Relaxed surfaces of Fe5VP6O24 (R3)

Miller indices refer to the conventional cell with roughly a = 8.6 Å, c = 20.5 Å. A slab's termination, or an adsorbate's site, needn't be the most stable one. Unless it was free, the lattice is the bulk crystal's, which may come from another functional.

A (10-14) slab (10 Fe, 48 O, 12 P and 2 V atoms, net moment 10 μB), relaxed in r2SCAN+U with the first 22 atoms held:
72
Lattice="8.5577 0 0 0.0174 11.9623 0 0 0 23.2527" pbc="T T F"
O 4.651 0.315 6.081
O 3.657 6.399 6.139
O 4.955 9.7 6.236
O 3.354 3.841 6.275
Fe 4.354 2.162 6.714
V 4.088 8.135 6.693
P 5.351 11.14 6.883
O 6.851 11.338 6.859
P 3.041 5.182 6.983
O 6.065 2.785 7.136
O 1.543 5.534 7.095
O 2.476 8.747 7.08
O 7.768 4.506 7.845
O 0.74 10.382 7.814
O 5.047 7.413 8.012
O 3.459 1.39 8.136
P 6.871 3.352 8.337
P 1.63 9.289 8.329
O 4.869 11.061 8.323
Fe 8.118 11.864 8.287
O 3.627 5.154 8.375
Fe 0.177 6.045 8.357
O 7.711 2.14 8.823
O 0.871 8.027 8.79
O 7.114 7.161 9.306
O 5.94 3.853 9.402
O 2.619 9.749 9.366
P 5.615 7.427 9.482
O 1.47 1.205 9.574
P 2.978 1.49 9.579
Fe 4.292 10.396 10.028
Fe 4.284 4.491 10.113
O 5.249 8.751 10.093
O 3.413 2.771 10.23
O 0.645 5.978 10.24
O 0.908 3.568 10.339
O 7.85 0.092 10.356
O 5 6.356 10.391
O 7.669 9.628 10.449
O 3.616 0.363 10.45
V 0.006 1.925 10.622
Fe 0.033 7.956 10.776
P 1.296 4.838 11.098
O 2.772 5.137 11.211
P 7.269 10.883 11.201
O 5.752 11.141 11.275
O 7.084 2.618 11.406
O 1.551 8.727 11.591
O 5.222 4.232 12.029
O 3.474 10.316 12.012
O 0.732 1.375 12.268
Fe 4.066 0.302 12.35
O 7.845 7.254 12.354
P 6.044 3.026 12.498
O 0.671 4.804 12.469
Fe 4.804 6.455 12.519
P 2.664 9.091 12.574
O 7.798 10.861 12.622
O 5.209 1.768 12.748
O 3.564 7.916 12.826
O 2.759 0.918 13.555
P 1.254 1.264 13.719
O 6.83 3.415 13.759
P 7.512 7.2 13.869
O 2.002 9.612 13.871
O 6.021 6.912 13.968
Fe 8.517 4.211 14.058
Fe 0.247 10.214 14.052
O 1.028 2.621 14.423
O 0.589 0.128 14.511
O 7.921 8.561 14.501
O 8.267 6.035 14.585

A (10-14) slab with OH added as an adsorbate (10 Fe, 1 H, 49 O, 12 P and 2 V atoms, net moment 9 μB), relaxed in r2SCAN+U with the first 22 atoms held:
74
Lattice="8.5577 0 0 0.0174 11.9623 0 0 0 23.2527" pbc="T T F"
O 0.56 0.134 6.144
O 8.192 6.073 6.081
O 7.808 8.597 6.181
O 0.962 2.636 6.362
Fe 0.17 10.224 6.638
Fe 8.439 4.259 6.659
O 5.975 6.89 6.796
P 7.455 7.228 6.843
P 1.201 1.245 6.991
O 1.845 9.575 7.046
O 6.767 3.492 7.06
O 2.697 0.884 7.176
O 3.603 7.943 7.789
O 5.081 1.813 7.896
O 7.769 10.997 8.039
O 0.635 5.026 8.162
Fe 4.716 6.418 8.206
P 2.647 9.01 8.243
Fe 4.055 0.278 8.344
P 5.951 3.019 8.277
O 7.855 7.328 8.335
O 0.658 1.29 8.448
O 5.151 4.239 8.748
O 3.428 10.26 8.783
O 1.699 8.523 9.334
O 5.709 11.145 9.35
O 6.944 2.55 9.366
O 2.728 5.188 9.44
P 1.245 4.903 9.54
P 7.231 10.922 9.457
Fe 8.567 7.955 9.955
V 8.496 1.91 10.082
O 3.517 0.326 10.218
O 3.278 2.738 10.205
O 0.815 3.596 10.208
O 7.674 9.65 10.157
O 7.776 0.093 10.38
O 5.028 6.301 10.372
O 0.609 6.002 10.466
Fe 4.197 4.428 10.551
O 5.257 8.729 10.569
Fe 4.273 10.369 10.668
P 2.908 1.523 11.004
O 1.4 1.224 11.103
P 5.611 7.425 11.229
O 7.124 7.227 11.418
O 5.638 3.56 11.451
O 2.83 9.571 11.634
O 7.676 2.167 11.94
O 0.901 7.994 12.097
O 5.097 11.289 12.137
O 3.379 5.046 12.188
Fe 0.11 6.046 12.33
O 3.415 1.587 12.429
P 6.745 3.298 12.447
Fe 8.139 11.78 12.437
P 1.72 9.202 12.593
O 7.521 4.598 12.714
O 5.015 7.449 12.689
O 0.876 10.389 12.962
P 2.886 5.068 13.613
O 1.38 5.38 13.609
P 5.366 11.19 13.636
O 6.083 2.803 13.76
Fe 4.323 2.169 13.923
O 2.467 8.657 13.914
O 6.864 11.327 13.856
V 4.121 8.025 14.135
O 4.856 9.76 14.08
O 4.599 0.313 14.447
O 3.264 3.774 14.358
O 3.54 6.297 14.359
O 4.759 7.908 15.778
H 5.183 8.731 16.057

A (10-14) slab with O added as an adsorbate (10 Fe, 49 O, 12 P and 2 V atoms, net moment 10 μB), relaxed in r2SCAN+U with the first 22 atoms held:
73
Lattice="8.5577 0 0 0.0174 11.9623 0 0 0 23.2527" pbc="T T F"
O 0.56 0.134 6.144
O 8.192 6.073 6.081
O 7.808 8.597 6.181
O 0.962 2.636 6.362
Fe 0.17 10.224 6.638
Fe 8.439 4.259 6.659
O 5.975 6.89 6.796
P 7.455 7.228 6.843
P 1.201 1.245 6.991
O 1.845 9.575 7.046
O 6.767 3.492 7.06
O 2.697 0.884 7.176
O 3.603 7.943 7.789
O 5.081 1.813 7.896
O 7.769 10.997 8.039
O 0.635 5.026 8.162
Fe 4.716 6.418 8.206
P 2.647 9.01 8.243
Fe 4.055 0.278 8.344
P 5.951 3.019 8.277
O 7.855 7.328 8.335
O 0.658 1.29 8.448
O 5.145 4.24 8.73
O 3.422 10.251 8.793
O 1.675 8.551 9.332
O 5.683 11.113 9.274
O 6.958 2.584 9.362
O 2.757 5.217 9.384
P 7.195 10.98 9.428
P 1.28 4.917 9.519
Fe 0.015 7.911 9.967
V 8.523 1.973 10.13
O 3.572 0.291 10.229
O 3.319 2.707 10.16
O 0.89 3.612 10.207
O 7.661 9.778 10.309
O 7.681 0.145 10.398
O 0.622 6.001 10.44
O 5.088 6.274 10.383
Fe 4.194 4.434 10.532
O 5.238 8.7 10.603
Fe 4.275 10.33 10.665
O 1.424 1.211 11.02
P 2.93 1.506 10.97
P 5.629 7.397 11.28
O 7.177 7.298 11.369
O 5.553 3.507 11.483
O 2.859 9.637 11.712
O 7.737 2.353 11.882
O 0.994 7.923 12.03
O 5.481 11.211 12.019
O 3.26 5.015 12.092
Fe 7.711 11.002 12.116
Fe 0.125 6.038 12.322
O 3.415 1.53 12.4
P 6.733 3.377 12.427
P 1.745 9.135 12.616
O 7.37 4.753 12.661
O 5.125 7.352 12.734
O 0.735 10.281 12.789
P 2.832 5.014 13.543
O 1.302 5.23 13.567
P 5.424 11.1 13.597
Fe 4.396 2.196 13.827
O 6.155 2.841 13.761
O 4.752 9.79 13.939
O 6.958 11.066 13.854
O 2.354 8.698 13.975
V 4.082 7.967 14.184
O 4.771 0.332 14.299
O 3.275 3.716 14.251
O 3.429 6.225 14.297
O 4.652 7.931 15.63

A (10-14) slab with O added as an adsorbate (10 Fe, 49 O, 12 P and 2 V atoms, net moment 10 μB), relaxed in r2SCAN+U with the first 22 atoms held:
73
Lattice="8.5577 0 0 0.0174 11.9623 0 0 0 23.2527" pbc="T T F"
O 0.56 0.134 6.144
O 8.192 6.073 6.081
O 7.808 8.597 6.181
O 0.962 2.636 6.362
Fe 0.17 10.224 6.638
Fe 8.439 4.259 6.659
O 5.975 6.89 6.796
P 7.455 7.228 6.843
P 1.201 1.245 6.991
O 1.845 9.575 7.046
O 6.767 3.492 7.06
O 2.697 0.884 7.176
O 3.603 7.943 7.789
O 5.081 1.813 7.896
O 7.769 10.997 8.039
O 0.635 5.026 8.162
Fe 4.716 6.418 8.206
P 2.647 9.01 8.243
Fe 4.055 0.278 8.344
P 5.951 3.019 8.277
O 7.855 7.328 8.335
O 0.658 1.29 8.448
O 5.168 4.234 8.791
O 3.423 10.261 8.788
O 1.698 8.534 9.331
O 5.672 11.116 9.289
O 6.925 2.562 9.397
O 2.738 5.156 9.404
P 7.185 10.89 9.423
P 1.251 4.898 9.536
Fe 0.016 7.962 9.978
V 8.499 1.9 10.061
O 7.584 9.624 10.143
O 3.572 0.337 10.237
O 3.251 2.732 10.208
O 0.795 3.594 10.206
O 7.712 0.068 10.353
O 0.624 6.009 10.45
O 5.068 6.256 10.433
Fe 4.178 4.418 10.587
O 5.165 8.694 10.693
Fe 4.303 10.383 10.691
O 1.362 1.183 10.98
P 2.873 1.507 10.992
P 5.568 7.39 11.36
O 7.118 7.238 11.456
O 2.747 9.894 11.648
O 5.329 3.22 11.793
O 0.903 8.135 11.941
O 7.599 2 11.995
O 5.524 11.392 12.038
O 3.231 5.13 12.07
Fe 8.529 6.003 12.258
Fe 7.715 11.752 12.345
O 7.381 4.505 12.398
O 3.215 1.533 12.454
P 6.693 3.159 12.539
P 1.595 9.385 12.513
O 0.587 10.535 12.689
O 5.051 7.367 12.807
P 2.744 5.135 13.506
O 1.197 5.254 13.473
P 5.365 11.264 13.614
Fe 4.367 2.353 13.694
O 2.234 8.947 13.88
O 4.753 9.902 13.87
O 6.243 2.801 13.962
O 6.875 11.376 13.988
V 3.901 8.143 14.139
O 3.251 3.859 14.213
O 4.609 0.459 14.269
O 3.212 6.395 14.257
O 4.333 8.14 15.632

A (10-14) slab with O added as an adsorbate (10 Fe, 49 O, 12 P and 2 V atoms, net moment 10 μB), relaxed in r2SCAN+U with the first 22 atoms held:
73
Lattice="8.5577 0 0 0.0174 11.9623 0 0 0 23.2527" pbc="T T F"
O 0.56 0.134 6.144
O 8.192 6.073 6.081
O 7.808 8.597 6.181
O 0.962 2.636 6.362
Fe 0.17 10.224 6.638
Fe 8.439 4.259 6.659
O 5.975 6.89 6.796
P 7.455 7.228 6.843
P 1.201 1.245 6.991
O 1.845 9.575 7.046
O 6.767 3.492 7.06
O 2.697 0.884 7.176
O 3.603 7.943 7.789
O 5.081 1.813 7.896
O 7.769 10.997 8.039
O 0.635 5.026 8.162
Fe 4.716 6.418 8.206
P 2.647 9.01 8.243
Fe 4.055 0.278 8.344
P 5.951 3.019 8.277
O 7.855 7.328 8.335
O 0.658 1.29 8.448
O 5.152 4.235 8.76
O 3.423 10.251 8.788
O 1.677 8.557 9.335
O 5.681 11.119 9.259
O 6.94 2.598 9.382
O 2.786 5.186 9.358
P 7.191 10.993 9.423
P 1.303 4.919 9.511
Fe 0.017 7.92 9.957
V 8.527 1.982 10.126
O 3.573 0.279 10.239
O 3.336 2.696 10.215
O 0.903 3.616 10.199
O 7.661 9.787 10.299
O 7.674 0.159 10.387
O 0.665 6.018 10.427
O 5.164 6.216 10.413
O 5.237 8.653 10.505
Fe 4.213 4.41 10.564
Fe 4.301 10.307 10.651
O 1.407 1.2 10.987
P 2.921 1.478 10.999
P 5.656 7.401 11.262
O 7.207 7.338 11.36
O 2.923 9.568 11.708
O 5.384 3.35 11.814
O 7.736 2.384 11.87
O 3.236 5.141 12.022
O 5.535 11.156 11.984
O 1.008 7.929 12.057
Fe 7.737 10.981 12.088
Fe 0.155 6.065 12.304
O 3.331 1.47 12.446
P 6.781 3.382 12.524
O 7.324 4.809 12.509
P 1.776 9.145 12.614
O 5.159 7.435 12.718
O 0.801 10.323 12.721
P 2.851 5.077 13.49
O 1.307 5.217 13.538
Fe 4.546 2.33 13.616
P 5.472 11.14 13.574
O 7.005 11.033 13.827
O 6.374 2.899 13.926
O 2.359 8.753 13.996
O 4.734 9.878 13.973
O 3.372 3.787 14.142
O 4.901 0.445 14.188
O 3.417 6.298 14.244
V 4.098 8.038 14.167
O 4.676 7.96 15.606

A (10-14) slab with O added as an adsorbate (10 Fe, 49 O, 12 P and 2 V atoms, net moment 10 μB), relaxed in r2SCAN+U with the first 22 atoms held:
73
Lattice="8.5577 0 0 0.0174 11.9623 0 0 0 23.2527" pbc="T T F"
O 0.56 0.134 6.144
O 8.192 6.073 6.081
O 7.808 8.597 6.181
O 0.962 2.636 6.362
Fe 0.17 10.224 6.638
Fe 8.439 4.259 6.659
O 5.975 6.89 6.796
P 7.455 7.228 6.843
P 1.201 1.245 6.991
O 1.845 9.575 7.046
O 6.767 3.492 7.06
O 2.697 0.884 7.176
O 3.603 7.943 7.789
O 5.081 1.813 7.896
O 7.769 10.997 8.039
O 0.635 5.026 8.162
Fe 4.716 6.418 8.206
P 2.647 9.01 8.243
Fe 4.055 0.278 8.344
P 5.951 3.019 8.277
O 7.855 7.328 8.335
O 0.658 1.29 8.448
O 5.166 4.223 8.786
O 3.447 10.252 8.762
O 2.796 5.125 9.343
O 1.694 8.549 9.338
O 5.702 11.151 9.294
O 6.923 2.572 9.399
P 7.212 10.928 9.444
P 1.307 4.929 9.514
Fe 8.558 7.973 9.945
V 8.517 1.989 10.037
O 3.438 0.294 10.194
O 0.851 3.612 10.188
O 7.676 9.689 10.178
O 3.259 2.709 10.296
O 7.75 0.123 10.362
O 0.745 6.043 10.449
O 5.153 6.22 10.4
O 5.292 8.657 10.523
Fe 4.223 4.407 10.592
Fe 4.316 10.299 10.633
O 1.338 1.182 11.126
P 2.883 1.465 11.053
O 7.237 7.252 11.327
P 5.688 7.39 11.256
O 2.951 9.458 11.635
O 5.426 3.292 11.805
O 7.736 2.186 11.933
O 5.182 11.385 11.933
O 3.277 5.171 12.031
O 0.934 8.058 12.214
Fe 8.388 11.925 12.245
Fe 0.168 6.108 12.309
O 7.46 4.669 12.407
O 3.306 1.464 12.496
P 6.815 3.3 12.529
P 1.824 9.245 12.631
O 5.226 7.406 12.721
O 1.01 10.548 12.726
P 5.524 11.284 13.421
P 2.894 5.157 13.505
O 1.343 5.278 13.535
O 7.087 11.433 13.453
Fe 4.546 2.343 13.65
O 6.399 2.9 13.947
O 5.083 9.909 13.93
O 2.496 8.93 14.007
V 4.2 8.153 14.131
O 4.937 0.488 14.235
O 3.419 3.861 14.157
O 3.433 6.402 14.223
O 4.724 8.039 15.588

A (10-14) slab (10 Fe, 48 O, 12 P and 2 V atoms, net moment 12 μB), relaxed in r2SCAN+U with the first 22 atoms held:
72
Lattice="8.5577 0 0 0.0174 11.9623 0 0 0 23.2527" pbc="T T F"
O 0.56 0.134 6.144
O 8.192 6.073 6.081
O 7.808 8.597 6.181
O 0.962 2.636 6.362
Fe 0.17 10.224 6.638
Fe 8.439 4.259 6.659
O 5.975 6.89 6.796
P 7.455 7.228 6.843
P 1.201 1.245 6.991
O 1.845 9.575 7.046
O 6.767 3.492 7.06
O 2.697 0.884 7.176
O 3.603 7.943 7.789
O 5.081 1.813 7.896
O 7.769 10.997 8.039
O 0.635 5.026 8.162
Fe 4.716 6.418 8.206
P 2.647 9.01 8.243
Fe 4.055 0.278 8.344
P 5.951 3.019 8.277
O 7.855 7.328 8.335
O 0.658 1.29 8.448
O 5.146 4.222 8.766
O 3.417 10.262 8.785
O 1.679 8.561 9.335
O 5.68 11.13 9.271
O 6.948 2.596 9.38
O 2.783 5.179 9.383
P 7.191 10.991 9.422
P 1.3 4.913 9.513
Fe 8.568 7.923 9.959
V 8.531 1.977 10.125
O 0.895 3.611 10.201
O 3.608 0.294 10.257
O 3.343 2.717 10.256
O 5.159 6.217 10.329
O 7.652 9.791 10.298
O 7.654 0.165 10.393
O 0.671 6.011 10.435
O 5.237 8.651 10.381
Fe 4.222 4.434 10.59
Fe 4.316 10.297 10.636
O 1.421 1.199 10.982
P 2.933 1.483 11.015
P 5.641 7.413 11.177
O 7.186 7.321 11.311
O 2.934 9.576 11.703
O 5.413 3.371 11.829
O 7.745 2.363 11.88
O 0.958 7.975 11.995
O 3.345 5.213 12.101
O 5.519 10.998 12.106
Fe 7.68 11.015 12.093
Fe 0.202 6.054 12.312
O 3.34 1.469 12.466
P 6.807 3.37 12.542
P 1.727 9.19 12.546
O 7.391 4.784 12.559
O 5.101 7.465 12.597
O 0.785 10.387 12.629
Fe 4.554 2.332 13.631
P 2.955 5.139 13.572
O 1.404 5.33 13.576
P 5.517 11.117 13.704
O 6.389 2.874 13.938
O 2.269 8.799 13.943
O 7.063 11.142 13.88
V 4.004 8.122 14.024
O 4.878 0.429 14.229
O 3.409 3.797 14.18
O 4.903 9.848 14.3
O 3.541 6.303 14.407

A (10-14) slab with O2H added as an adsorbate (10 Fe, 1 H, 50 O, 12 P and 2 V atoms, net moment 9 μB), relaxed in r2SCAN+U with the first 22 atoms held:
75
Lattice="8.5577 0 0 0.0174 11.9623 0 0 0 23.2527" pbc="T T F"
O 0.56 0.134 6.144
O 8.192 6.073 6.081
O 7.808 8.597 6.181
O 0.962 2.636 6.362
Fe 0.17 10.224 6.638
Fe 8.439 4.259 6.659
O 5.975 6.89 6.796
P 7.455 7.228 6.843
P 1.201 1.245 6.991
O 1.845 9.575 7.046
O 6.767 3.492 7.06
O 2.697 0.884 7.176
O 3.603 7.943 7.789
O 5.081 1.813 7.896
O 7.769 10.997 8.039
O 0.635 5.026 8.162
Fe 4.716 6.418 8.206
P 2.647 9.01 8.243
Fe 4.055 0.278 8.344
P 5.951 3.019 8.277
O 7.855 7.328 8.335
O 0.658 1.29 8.448
O 5.15 4.237 8.748
O 3.429 10.26 8.782
O 1.698 8.525 9.334
O 6.944 2.548 9.366
O 2.729 5.183 9.441
O 5.711 11.147 9.353
P 1.246 4.902 9.54
P 7.233 10.923 9.458
Fe 8.566 7.955 9.957
V 8.497 1.911 10.079
O 3.516 0.323 10.221
O 3.28 2.736 10.209
O 0.816 3.594 10.207
O 7.675 9.651 10.157
O 7.779 0.096 10.376
O 5.018 6.304 10.363
O 0.612 6.001 10.466
Fe 4.198 4.428 10.554
O 5.262 8.729 10.572
Fe 4.277 10.367 10.664
P 2.908 1.521 11.008
O 1.4 1.225 11.11
P 5.608 7.42 11.226
O 5.657 3.577 11.442
O 7.12 7.218 11.413
O 2.851 9.546 11.634
O 7.677 2.163 11.945
O 0.89 8.004 12.088
O 5.089 11.284 12.147
O 3.397 5.045 12.197
Fe 0.122 6.047 12.334
O 3.421 1.587 12.431
P 6.752 3.304 12.447
Fe 8.17 11.813 12.434
P 1.723 9.202 12.583
O 7.541 4.593 12.723
O 5.017 7.43 12.691
O 0.894 10.406 12.932
P 2.907 5.08 13.623
O 1.4 5.401 13.606
P 5.386 11.221 13.639
O 6.078 2.816 13.757
O 6.88 11.353 13.845
Fe 4.32 2.18 13.926
O 2.451 8.654 13.911
V 4.143 8.109 14.112
O 4.874 9.775 14.097
O 3.261 3.773 14.368
O 3.579 6.271 14.398
O 4.612 0.328 14.452
O 4.593 7.97 15.826
H 4.256 6.167 15.969
O 4.795 6.792 16.515

A (10-14) slab with O2H added as an adsorbate (10 Fe, 1 H, 50 O, 12 P and 2 V atoms, net moment 9 μB), relaxed in r2SCAN+U with the first 22 atoms held:
75
Lattice="8.5577 0 0 0.0174 11.9623 0 0 0 23.2527" pbc="T T F"
O 0.56 0.134 6.144
O 8.192 6.073 6.081
O 7.808 8.597 6.181
O 0.962 2.636 6.362
Fe 0.17 10.224 6.638
Fe 8.439 4.259 6.659
O 5.975 6.89 6.796
P 7.455 7.228 6.843
P 1.201 1.245 6.991
O 1.845 9.575 7.046
O 6.767 3.492 7.06
O 2.697 0.884 7.176
O 3.603 7.943 7.789
O 5.081 1.813 7.896
O 7.769 10.997 8.039
O 0.635 5.026 8.162
Fe 4.716 6.418 8.206
P 2.647 9.01 8.243
Fe 4.055 0.278 8.344
P 5.951 3.019 8.277
O 7.855 7.328 8.335
O 0.658 1.29 8.448
O 5.15 4.236 8.748
O 3.431 10.26 8.781
O 1.698 8.525 9.334
O 6.944 2.549 9.366
O 2.73 5.183 9.441
O 5.712 11.147 9.353
P 1.247 4.903 9.54
P 7.234 10.924 9.459
Fe 8.565 7.955 9.957
V 8.497 1.913 10.078
O 3.517 0.323 10.221
O 3.281 2.736 10.216
O 0.817 3.594 10.206
O 7.678 9.653 10.159
O 7.779 0.098 10.375
O 5.025 6.301 10.36
O 0.613 6.001 10.467
Fe 4.2 4.429 10.556
O 5.265 8.727 10.562
Fe 4.28 10.363 10.66
P 2.909 1.518 11.011
O 1.4 1.221 11.112
P 5.609 7.42 11.224
O 5.656 3.574 11.446
O 7.12 7.221 11.417
O 2.851 9.549 11.628
O 7.682 2.166 11.943
O 0.891 8.006 12.088
O 5.091 11.279 12.146
O 3.397 5.044 12.196
Fe 0.128 6.048 12.337
O 3.421 1.578 12.436
P 6.756 3.304 12.448
Fe 8.19 11.823 12.431
P 1.727 9.203 12.581
O 7.543 4.595 12.723
O 5.004 7.43 12.682
O 0.903 10.408 12.938
P 2.914 5.084 13.625
O 1.407 5.408 13.609
P 5.397 11.226 13.635
O 6.084 2.813 13.759
O 6.891 11.356 13.836
Fe 4.323 2.183 13.924
O 2.458 8.649 13.906
V 4.151 8.119 14.114
O 4.89 9.771 14.096
O 3.264 3.771 14.365
O 3.593 6.265 14.406
O 4.621 0.326 14.453
O 4.57 7.983 15.836
H 4.186 6.19 15.991
O 4.697 6.82 16.565

A (10-14) slab with O2H added as an adsorbate (10 Fe, 1 H, 50 O, 12 P and 2 V atoms, net moment 9 μB), relaxed in r2SCAN+U with the first 22 atoms held:
75
Lattice="8.5577 0 0 0.0174 11.9623 0 0 0 23.2527" pbc="T T F"
O 0.56 0.134 6.144
O 8.192 6.073 6.081
O 7.808 8.597 6.181
O 0.962 2.636 6.362
Fe 0.17 10.224 6.638
Fe 8.439 4.259 6.659
O 5.975 6.89 6.796
P 7.455 7.228 6.843
P 1.201 1.245 6.991
O 1.845 9.575 7.046
O 6.767 3.492 7.06
O 2.697 0.884 7.176
O 3.603 7.943 7.789
O 5.081 1.813 7.896
O 7.769 10.997 8.039
O 0.635 5.026 8.162
Fe 4.716 6.418 8.206
P 2.647 9.01 8.243
Fe 4.055 0.278 8.344
P 5.951 3.019 8.277
O 7.855 7.328 8.335
O 0.658 1.29 8.448
O 5.15 4.237 8.75
O 3.43 10.26 8.779
O 1.699 8.523 9.333
O 6.943 2.548 9.366
O 2.732 5.182 9.439
O 5.714 11.149 9.351
P 1.248 4.902 9.538
P 7.236 10.924 9.459
Fe 0.013 7.952 9.958
V 8.496 1.914 10.084
O 3.514 0.319 10.218
O 3.281 2.732 10.223
O 0.822 3.593 10.206
O 7.681 9.651 10.158
O 7.783 0.093 10.381
O 5.023 6.302 10.363
O 0.614 6 10.465
O 5.267 8.73 10.537
Fe 4.196 4.425 10.562
Fe 4.276 10.369 10.658
P 2.909 1.512 11.015
O 1.4 1.215 11.116
P 5.62 7.431 11.197
O 5.656 3.582 11.45
O 7.122 7.229 11.415
O 2.864 9.532 11.618
O 7.69 2.186 11.932
O 0.914 7.982 12.096
O 5.1 11.281 12.136
O 3.396 5.048 12.199
Fe 0.163 6.042 12.346
O 3.425 1.562 12.437
P 6.764 3.317 12.445
Fe 8.226 11.765 12.42
P 1.769 9.167 12.6
O 7.544 4.612 12.72
O 5.006 7.48 12.67
O 0.939 10.37 12.965
P 2.929 5.081 13.637
O 1.414 5.389 13.628
P 5.409 11.219 13.624
O 6.1 2.819 13.757
O 6.907 11.332 13.817
Fe 4.341 2.182 13.914
O 2.505 8.612 13.905
V 4.231 8.082 14.139
O 4.89 9.776 14.088
O 4.65 0.326 14.449
O 3.271 3.75 14.354
O 3.609 6.245 14.415
O 5.124 7.776 15.686
H 3.479 7.097 16.289
O 3.849 8.006 16.271

A (10-14) slab (10 Fe, 48 O, 12 P and 2 V atoms, net moment 10 μB), relaxed in r2SCAN+U with the first 22 atoms held:
72
Lattice="8.5577 0 0 0.0174 11.9623 0 0 0 23.2527" pbc="T T F"
O 0.56 0.134 6.144
O 8.192 6.073 6.081
O 7.808 8.597 6.181
O 0.962 2.636 6.362
Fe 0.17 10.224 6.638
Fe 8.439 4.259 6.659
O 5.975 6.89 6.796
P 7.455 7.228 6.843
P 1.201 1.245 6.991
O 1.845 9.575 7.046
O 6.767 3.492 7.06
O 2.697 0.884 7.176
O 3.603 7.943 7.789
O 5.081 1.813 7.896
O 7.769 10.997 8.039
O 0.635 5.026 8.162
Fe 4.716 6.418 8.206
P 2.647 9.01 8.243
Fe 4.055 0.278 8.344
P 5.951 3.019 8.277
O 7.855 7.328 8.335
O 0.658 1.29 8.448
O 5.152 4.231 8.757
O 3.42 10.271 8.784
O 1.692 8.517 9.323
O 6.949 2.539 9.364
O 5.713 11.167 9.372
P 1.249 4.892 9.539
O 2.733 5.166 9.454
P 7.234 10.927 9.459
Fe 8.557 7.953 9.957
V 8.503 1.903 10.079
O 3.558 0.343 10.25
O 0.816 3.584 10.202
O 7.675 9.658 10.159
O 3.312 2.759 10.275
O 4.984 6.318 10.307
O 7.782 0.1 10.379
O 5.253 8.74 10.445
O 0.626 5.987 10.476
Fe 4.219 4.453 10.583
Fe 4.267 10.369 10.67
P 2.928 1.528 11.043
O 1.421 1.237 11.11
P 5.6 7.447 11.131
O 7.098 7.2 11.329
O 5.727 3.652 11.447
O 2.797 9.532 11.575
O 7.676 2.144 11.96
O 0.816 8.022 12.034
O 3.516 5.131 12.267
Fe 0.174 6.041 12.344
O 4.982 11.114 12.289
O 3.432 1.58 12.475
P 6.786 3.314 12.466
P 1.646 9.233 12.512
Fe 8.063 11.848 12.458
O 5.02 7.514 12.591
O 7.63 4.566 12.777
O 0.822 10.443 12.834
O 1.495 5.506 13.635
P 3.002 5.169 13.688
O 6.082 2.817 13.759
O 2.352 8.698 13.844
P 5.333 11.147 13.773
V 4.042 8.13 13.946
O 6.835 11.321 13.905
Fe 4.327 2.186 13.97
O 3.332 3.846 14.414
O 4.878 9.721 14.376
O 4.581 0.317 14.529
O 3.672 6.383 14.484
